Relaxed crystal structures

Mn2FeSbO6 (R-3), relaxed in r2SCAN+U:
{"group": "R-3", "cell": {"a": 5.338, "c": 13.572}, "sites": [["Mn", "6c", 0, 0, 0.2739], ["Sb", "3a", 0, 0, 0], ["Fe", "3b", 0, 0, 0.5], ["O", "18f", 0.0035, 0.3856, 0.254]]}

Li2FeIO6 (R-3), relaxed in r2SCAN+U:
{"group": "R-3", "cell": {"a": 5.077, "c": 13.424}, "sites": [["Li", "6c", 0, 0, 0.2843], ["I", "3a", 0, 0, 0], ["Fe", "3b", 0, 0, 0.5], ["O", "18f", -0.0083, 0.3726, 0.2553]]}

Li2FeTeO6 (P-1), relaxed in r2SCAN+U:
{"group": "P-1", "cell": {"a": 5.038, "b": 5.057, "c": 5.19, "alpha": 61.71, "beta": 89.83, "gamma": 61.57}, "sites": [["Li", "2i", 0.2163, 0.5656, 0.6562], ["Fe", "1a", 0, 0, 0], ["Te", "1f", 0.5, 0, 0.5], ["O", "2i", 0.1259, 0.113, 0.2552], ["O", "2i", 0.2374, 0.1363, 0.744], ["O", "2i", 0.3841, 0.4795, 0.2666]]}

Li2FeTcO6 (R-3), relaxed in r2SCAN+U:
{"group": "R-3", "cell": {"a": 5.021, "c": 13.47}, "sites": [["Li", "6c", 0, 0, 0.2861], ["Tc", "3a", 0, 0, 0], ["Fe", "3b", 0, 0, 0.5], ["O", "18f", -0.0066, 0.3762, 0.255]]}

Li2FeIO6 (R-3), relaxed in r2SCANh:
{"group": "R-3", "cell": {"a": 5.057, "c": 13.358}, "sites": [["Li", "6c", 0, 0, 0.2836], ["I", "3a", 0, 0, 0], ["Fe", "3b", 0, 0, 0.5], ["O", "18f", -0.0087, 0.3739, 0.2552]]}

Ca2NiFeO6 (R-3), relaxed in r2SCAN+U:
{"group": "R-3", "cell": {"a": 5.34, "c": 12.66}, "sites": [["Ca", "6c", 0, 0, 0.2505], ["Fe", "3a", 0, 0, 0], ["Ni", "3b", 0, 0, 0.5], ["O", "18f", -0.0031, 0.434, 0.2501]]}

Ca2CuFeO6 (R-3), relaxed in r2SCAN+U:
{"group": "R-3", "cell": {"a": 5.35, "c": 12.728}, "sites": [["Ca", "6c", 0, 0, 0.25], ["Fe", "3a", 0, 0, 0], ["Cu", "3b", 0, 0, 0.5], ["O", "18f", -0.0064, 0.4313, 0.2505]]}
